Relaxed surfaces of GeAs (Fm-3m)

Miller indices refer to the conventional cell with roughly a = 5.3 Å. A slab's termination, or an adsorbate's site, needn't be the most stable one. Unless it was free, the lattice is the bulk crystal's, which may come from another functional.

A (100) slab (6 As and 6 Ge atoms), relaxed in PBEsol:
12
Lattice="3.7797 0 0 0 3.7797 0 0 0 27.2633" pbc="T T F"
As 1.89 1.89 6.794
Ge 0 0 7.075
Ge 1.89 1.89 9.406
As 0 0 9.623
As 1.89 1.89 12.23
Ge 0 0 12.387
Ge 1.89 1.89 14.877
As 0 0 15.033
As 1.89 1.89 17.64
Ge 0 0 17.857
Ge 1.89 1.89 20.188
As 0 0 20.47

A (331) slab (26 As and 26 Ge atoms), relaxed in PBEsol with the first 26 atoms held:
52
Lattice="3.7797 0 0 0 16.4754 0 0 0 29.8419" pbc="T T F"
Ge 0 0.867 11.242
Ge 1.89 9.105 11.242
As 1.89 6.503 11.855
As 0 14.741 11.855
Ge 1.89 3.902 12.468
Ge 0 12.14 12.468
As 1.89 1.301 13.082
As 0 9.538 13.082
Ge 0 6.937 13.695
Ge 1.89 15.175 13.695
As 0 4.336 14.308
As 1.89 12.573 14.308
Ge 0 1.734 14.921
Ge 1.89 9.972 14.921
As 1.89 7.371 15.534
As 0 15.608 15.534
Ge 1.89 4.769 16.147
Ge 0 13.007 16.147
As 1.89 2.168 16.76
As 0 10.406 16.76
Ge 0 7.804 17.374
Ge 1.89 16.042 17.374
As 0 5.203 17.987
As 1.89 13.44 17.987
Ge 0 2.601 18.6
Ge 1.89 10.839 18.6
As 0 2.568 6.883
Ge 1.89 8.17 7.388
Ge 0 0.227 7.729
As 0 13.718 7.883
As 1.89 5.771 8.332
Ge 1.89 3.163 8.422
Ge 0 11.357 8.949
As 0 8.825 9.002
As 1.89 0.239 9.439
Ge 1.89 14.168 9.528
Ge 0 5.906 9.986
As 1.89 11.707 10.566
As 0 3.463 10.717
As 0 0.005 19.125
As 1.89 8.237 19.276
Ge 0 14.038 19.856
Ge 1.89 5.776 20.314
As 1.89 3.23 20.403
As 0 11.119 20.84
Ge 0 8.587 20.893
Ge 1.89 0.306 21.42
As 1.89 14.172 21.51
As 0 6.226 21.959
Ge 0 3.242 22.113
Ge 1.89 11.774 22.454
As 0 0.9 22.959

A (211) slab (28 As and 28 Ge atoms), relaxed in PBEsol:
56
Lattice="7.5594 0 0 0 9.2584 0 0 0 29.1755" pbc="T T F"
Ge 0 0.21 6.765
As 3.78 4.953 6.786
As 1.759 1.58 8.068
As 5.8 1.58 8.068
Ge 2.122 6.182 8.228
Ge 5.438 6.182 8.228
As 0 7.619 8.543
Ge 3.78 3.228 8.681
Ge 0 2.92 9.285
As 3.78 7.725 9.279
Ge 1.902 0.184 10.178
Ge 5.657 0.184 10.178
As 1.892 4.62 10.171
As 5.667 4.62 10.171
Ge 0 6.153 11.237
As 3.78 1.547 11.282
Ge 3.78 6.174 11.348
As 0 1.521 11.404
As 1.836 7.671 12.399
As 5.724 7.671 12.399
Ge 1.918 3.097 12.466
Ge 5.642 3.097 12.466
Ge 3.78 0.046 13.374
As 0 4.669 13.388
As 3.78 4.618 13.574
Ge 0 9.219 13.574
As 1.917 1.543 14.588
As 5.642 1.543 14.588
Ge 1.86 6.172 14.588
Ge 5.699 6.172 14.588
Ge 0 3.126 15.602
As 3.78 7.727 15.601
Ge 3.78 3.04 15.802
As 0 7.675 15.788
Ge 1.918 9.247 16.709
Ge 5.642 9.247 16.709
As 1.836 4.674 16.777
As 5.724 4.674 16.777
As 0 1.565 17.771
Ge 3.78 6.17 17.828
As 3.78 1.539 17.893
Ge 0 6.192 17.939
Ge 1.902 2.903 18.997
Ge 5.657 2.903 18.997
As 1.892 7.725 19.004
As 5.667 7.725 19.004
Ge 0 0.166 19.891
As 3.78 4.619 19.897
Ge 3.78 9.117 20.495
As 0 4.725 20.633
Ge 2.122 6.163 20.947
Ge 5.438 6.163 20.947
As 1.759 1.506 21.108
As 5.8 1.506 21.108
Ge 0 2.876 22.411
As 3.78 7.392 22.39

A (311) slab (20 As and 20 Ge atoms), relaxed in PBEsol with the first 18 atoms held:
40
Lattice="6.5467 0 0 2.1822 7.2376 0 0 0 30.0168" pbc="T T F"
As 3.273 0.987 11.785
As 4.364 4.606 11.785
Ge 5.456 2.303 12.591
Ge 6.547 5.922 12.591
As 0 0 13.397
As 1.091 3.619 13.397
Ge 2.182 1.316 14.203
Ge 3.273 4.935 14.203
As 4.364 2.632 15.008
As 5.456 6.251 15.008
Ge 5.456 0.329 15.814
Ge 6.547 3.948 15.814
As 1.091 1.645 16.62
As 2.182 5.264 16.62
Ge 3.273 2.961 17.426
Ge 4.364 6.58 17.426
As 4.364 0.658 18.232
As 5.456 4.277 18.232
As 6.768 3.931 6.782
Ge 1.215 1.881 7.883
Ge 2.155 5.084 7.924
As 4.329 6.615 8.33
As 3.339 2.981 8.587
Ge 5.63 4.297 9.011
Ge 4.325 0.646 9.508
As 6.532 1.97 10.099
As 7.617 5.622 10.134
Ge 3.378 6.892 10.734
Ge 2.272 3.266 10.964
Ge 7.548 5.617 19.052
Ge 6.442 1.99 19.283
As 2.203 3.261 19.883
As 3.288 6.913 19.917
Ge 3.313 0.999 20.509
Ge 4.19 4.586 21.005
As 6.481 5.902 21.43
As 5.491 2.267 21.687
Ge 7.665 3.799 22.093
Ge 8.605 7.001 22.134
As 3.052 4.951 23.234
